Relaxed structures: MnRu2Sn

Films of MnRu2Sn with (110) faces were cut to different thicknesses. Each has the bulk's composition, and bare surfaces. The in-plane lattice was held at the bulk's, and all atoms relaxed.

MnRu2Sn (Fm-3m), spin-polarized, not the ground state, relaxed in r2SCAN:
{"group": "Fm-3m", "cell": {"a": 6.203}, "sites": [["Mn", "4a", 0, 0, 0], ["Ru", "8c", 0.25, 0.25, 0.25], ["Sn", "4b", 0, 0, 0.5]]}

MnRu2Sn (Fm-3m), spin-polarized, not the ground state, relaxed in r2SCAN+rVV10:
{"group": "Fm-3m", "cell": {"a": 6.182}, "sites": [["Mn", "4a", 0, 0, 0], ["Ru", "8c", 0.25, 0.25, 0.25], ["Sn", "4b", 0, 0, 0.5]]}

The (110) surface of MnRu2Sn (Fm-3m), 4.3 Å film, spin-polarized, not the ground state, relaxed in r2SCAN (doubtful):
8
Lattice="4.3858 0 0 0 6.2025 0 0 0 15.1742" pbc="T T F"
Sn 2.193 0 6.068
Mn 2.193 3.101 6.327
Ru 0 1.548 6.795
Ru 0 4.654 6.795
Ru 2.193 1.553 8.379
Ru 2.193 4.649 8.379
Mn 0 0 8.847
Sn 0 3.101 9.107

The (110) surface of MnRu2Sn (Fm-3m), 4.3 Å film, spin-polarized, not the ground state, relaxed in PBEsol:
8
Lattice="4.3484 0 0 0 6.1496 0 0 0 15.1742" pbc="T T F"
Sn 2.174 0 6.134
Mn 2.174 3.075 6.641
Ru 0 1.622 6.695
Ru 0 4.527 6.695
Mn 0 0 8.533
Ru 2.174 1.453 8.479
Ru 2.174 4.697 8.479
Sn 0 3.075 9.04

The (110) surface of MnRu2Sn (Fm-3m), 4.3 Å film, spin-polarized, not the ground state, relaxed in r2SCAN+rVV10 (doubtful):
8
Lattice="4.3713 0 0 0 6.182 0 0 0 15.1742" pbc="T T F"
Sn 2.186 0 6.069
Mn 2.186 3.091 6.332
Ru 0 1.546 6.792
Ru 0 4.636 6.792
Ru 2.186 1.545 8.382
Ru 2.186 4.637 8.382
Mn 0 0 8.842
Sn 0 3.091 9.105

The (110) surface of MnRu2Sn (Fm-3m), 6.5 Å film, spin-polarized, not the ground state, relaxed in r2SCAN:
12
Lattice="4.3858 0 0 0 6.2025 0 0 0 17.3484" pbc="T T F"
Sn 2.193 0 6.226
Ru 0 1.504 6.63
Mn 2.193 3.101 6.564
Ru 0 4.698 6.63
Mn 0 0 8.674
Ru 2.193 1.422 8.674
Sn 0 3.101 8.674
Ru 2.193 4.78 8.674
Ru 0 1.504 10.718
Ru 0 4.698 10.718
Mn 2.193 3.101 10.785
Sn 2.193 0 11.123

The (110) surface of MnRu2Sn (Fm-3m), 6.5 Å film, spin-polarized, not the ground state, relaxed in PBEsol:
12
Lattice="4.3484 0 0 0 6.1496 0 0 0 17.3484" pbc="T T F"
Sn 2.174 0 6.196
Mn 2.174 3.075 6.643
Ru 0 1.495 6.652
Ru 0 4.654 6.652
Mn 0 0 8.674
Ru 2.174 1.4 8.674
Sn 0 3.075 8.674
Ru 2.174 4.75 8.674
Ru 0 1.495 10.696
Mn 2.174 3.075 10.705
Ru 0 4.654 10.696
Sn 2.174 0 11.153

The (110) surface of MnRu2Sn (Fm-3m), 6.5 Å film, spin-polarized, not the ground state, relaxed in r2SCAN+rVV10:
12
Lattice="4.3713 0 0 0 6.182 0 0 0 17.3484" pbc="T T F"
Sn 2.186 0 6.227
Ru 0 1.501 6.632
Mn 2.186 3.091 6.565
Ru 0 4.681 6.632
Mn 0 0 8.674
Ru 2.186 1.419 8.674
Sn 0 3.091 8.674
Ru 2.186 4.763 8.674
Ru 0 1.501 10.716
Ru 0 4.681 10.716
Mn 2.186 3.091 10.783
Sn 2.186 0 11.121

The (110) surface of MnRu2Sn (Fm-3m), 8.7 Å film, spin-polarized, not the ground state, relaxed in r2SCAN:
16
Lattice="4.3858 0 0 0 6.2025 0 0 0 19.5226" pbc="T T F"
Sn 2.193 0 6.236
Mn 2.193 3.101 6.462
Ru 0 1.538 6.627
Ru 0 4.664 6.627
Ru 2.193 1.523 8.605
Ru 2.193 4.679 8.605
Mn 0 0 8.677
Sn 0 3.101 8.744
Sn 2.193 0 10.779
Mn 2.193 3.101 10.845
Ru 0 1.578 10.918
Ru 0 4.625 10.918
Ru 2.193 1.563 12.896
Ru 2.193 4.639 12.896
Mn 0 0 13.061
Sn 0 3.101 13.287

The (110) surface of MnRu2Sn (Fm-3m), 8.7 Å film, spin-polarized, not the ground state, relaxed in PBEsol:
16
Lattice="4.3484 0 0 0 6.1496 0 0 0 19.5226" pbc="T T F"
Sn 2.174 0 6.201
Mn 2.174 3.075 6.529
Ru 0 1.521 6.677
Ru 0 4.629 6.677
Ru 2.174 1.507 8.593
Ru 2.174 4.642 8.593
Mn 0 0 8.672
Sn 0 3.075 8.771
Sn 2.174 0 10.751
Ru 0 1.568 10.929
Mn 2.174 3.075 10.851
Ru 0 4.582 10.929
Ru 2.174 1.554 12.846
Ru 2.174 4.596 12.846
Mn 0 0 12.993
Sn 0 3.075 13.322

The (110) surface of MnRu2Sn (Fm-3m), 8.7 Å film, spin-polarized, not the ground state, relaxed in r2SCAN+rVV10:
16
Lattice="4.3713 0 0 0 6.182 0 0 0 19.5226" pbc="T T F"
Sn 2.186 0 6.238
Mn 2.186 3.091 6.466
Ru 0 1.534 6.634
Ru 0 4.648 6.634
Ru 2.186 1.518 8.607
Ru 2.186 4.664 8.607
Mn 0 0 8.68
Sn 0 3.091 8.748
Sn 2.186 0 10.775
Mn 2.186 3.091 10.842
Ru 0 1.573 10.916
Ru 0 4.609 10.916
Ru 2.186 1.557 12.889
Ru 2.186 4.625 12.889
Mn 0 0 13.057
Sn 0 3.091 13.284
